Relaxed structures: P63mc AlN(10-10) on I41/amd ScVO4(110)

2 cells of AlN(10-10) on 1 of ScVO4(110), with [1-213] along [1-1-1]; the film is strained by −1.4% and −3.6% in the plane and +1.7% along its normal. The learned potential PET-MAD placed the film on the substrate, for up to three pairs of terminations. DFT then relaxed up to 6 Å on each side of the interface, with the rest of the substrate held and the rest of the film rigid, and the same atoms of each slab alone.

The interface (28 Al, 28 N, 32 O, 8 Sc and 8 V atoms), relaxed in r2SCAN+rVV10:
104
Lattice="5.6838 0 0 -2.3916 5.1561 0 0 0 51.2" pbc="T T F"
O 4.35 1.105 6.844
O -1.034 4.062 6.841
V -1.192 2.584 7.679
Sc 2.845 0.009 7.936
O 3.072 2.284 8.649
O 0.211 2.877 8.666
O 1.391 0.424 9.299
O 1.903 4.738 9.301
Sc 1.649 2.58 10.149
V 0.002 0.001 10.204
O -0.193 1.397 11.132
O 3.491 3.754 11.122
O 2.659 1.418 11.661
O 0.637 3.737 11.664
V 2.842 0 12.588
Sc -1.196 2.578 12.588
O 4.21 0.423 13.514
O -0.918 4.733 13.514
O 0.278 2.155 14.059
O 3.014 3.001 14.059
Sc 0 0 14.984
V 1.646 2.578 14.984
O 1.838 1.159 15.909
O 1.454 3.997 15.909
O 4.68 1.159 16.454
O -1.388 3.997 16.454
Sc 2.842 0 17.379
V -1.196 2.578 17.379
O 3.12 2.155 18.304
O 0.172 3.001 18.304
O 1.368 0.423 18.849
O 1.924 4.733 18.849
V 0 0 19.774
Sc 1.646 2.578 19.774
O -0.229 1.427 20.676
O 3.48 3.712 20.692
O 0.735 3.817 21.114
O 2.513 1.425 21.389
Sc 4.286 2.563 22.184
V 0.487 5.085 22.18
O 4.336 0.465 22.954
O -0.732 4.359 23.102
O 3.091 3.028 23.908
O 1.186 1.173 24.573
Sc 2.955 4.993 24.712
V 2.267 2.208 25.234
O 4.051 1.184 25.434
O 1.193 3.631 25.513
N -1.623 4.661 26.895
Al 0.039 3.753 26.968
N 2.439 2.097 27.143
Al 4.024 1.153 27.177
Al 1.139 1.05 27.931
N -0.352 2.173 27.954
Al 2.842 3.723 27.96
N 1.26 4.72 28.024
N 1.609 0.831 29.754
Al -0.81 2.429 29.772
N 3.288 3.419 29.762
Al 0.8 4.994 29.801
N 4.469 0.854 30.704
Al 2.017 2.406 30.688
N 0.446 3.419 30.719
Al -2.038 4.989 30.703
Al 4.028 1.125 32.508
N 2.453 2.13 32.5
Al -0.01 3.703 32.508
N -1.584 4.708 32.5
Al 1.186 1.125 33.432
N -0.389 2.131 33.44
Al 2.832 3.703 33.432
N 1.257 4.709 33.44
N 1.63 0.841 35.231
Al -0.833 2.414 35.239
N 3.276 3.42 35.231
Al 0.813 4.992 35.239
N 4.472 0.842 36.171
Al 2.009 2.414 36.163
N 0.434 3.42 36.171
Al -2.029 4.992 36.163
Al 4.028 1.125 37.971
N 2.453 2.13 37.962
Al -0.01 3.703 37.971
N -1.584 4.708 37.962
Al 1.186 1.125 38.894
N -0.389 2.131 38.902
Al 2.832 3.703 38.894
N 1.257 4.709 38.902
N 1.634 0.839 40.692
Al -0.826 2.41 40.709
N 3.28 3.417 40.692
Al 0.82 4.989 40.709
N 4.47 0.843 41.633
Al 1.999 2.421 41.584
N 0.433 3.421 41.633
Al -2.039 4.999 41.584
N 2.471 2.118 43.417
N -1.567 4.696 43.417
Al 4.044 1.115 43.505
Al 0.006 3.693 43.505
Al 1.087 1.188 44.126
Al 2.733 3.766 44.126
N -0.384 2.127 44.344
N 1.262 4.705 44.344

The strained slab of P63mc AlN(10-10) alone (28 Al and 28 N atoms), relaxed in r2SCAN+rVV10:
56
Lattice="5.6838 0 0 -2.3916 5.1561 0 0 0 30.72" pbc="T T F"
N 2.535 2.131 6.705
N -1.503 4.709 6.705
Al 4.006 1.192 6.927
Al -0.032 3.77 6.927
Al 1.279 1.118 7.544
Al 2.925 3.696 7.544
N -0.293 2.122 7.644
N 1.353 4.7 7.644
N 1.704 0.847 9.419
N 3.35 3.425 9.419
Al -0.766 2.424 9.471
Al 0.88 5.002 9.471
Al 2.092 2.414 10.344
Al -1.945 4.992 10.344
N 4.551 0.844 10.37
N 0.513 3.422 10.37
Al 4.103 1.13 12.167
N 2.528 2.135 12.159
Al 0.065 3.708 12.167
N -1.51 4.713 12.159
Al 1.26 1.13 13.091
N -0.314 2.136 13.099
Al 2.907 3.708 13.091
N 1.332 4.714 13.099
N 1.705 0.846 14.89
Al -0.758 2.419 14.898
N 3.351 3.424 14.89
Al 0.888 4.997 14.898
N 4.546 0.847 15.83
Al 2.083 2.419 15.822
N 0.509 3.425 15.83
Al -1.954 4.997 15.822
Al 4.103 1.13 17.63
N 2.528 2.135 17.621
Al 0.065 3.708 17.63
N -1.51 4.713 17.621
Al 1.26 1.13 18.553
N -0.314 2.136 18.561
Al 2.907 3.708 18.553
N 1.332 4.714 18.561
N 1.708 0.844 20.351
Al -0.751 2.415 20.368
N 3.354 3.422 20.351
Al 0.895 4.993 20.368
Al 2.073 2.425 21.243
Al -1.964 5.003 21.243
N 4.545 0.848 21.292
N 0.507 3.426 21.292
N 2.546 2.123 23.076
N -1.492 4.701 23.076
Al 4.118 1.12 23.164
Al 0.081 3.698 23.164
Al 1.161 1.193 23.785
Al 2.807 3.771 23.785
N -0.309 2.132 24.003
N 1.337 4.71 24.003
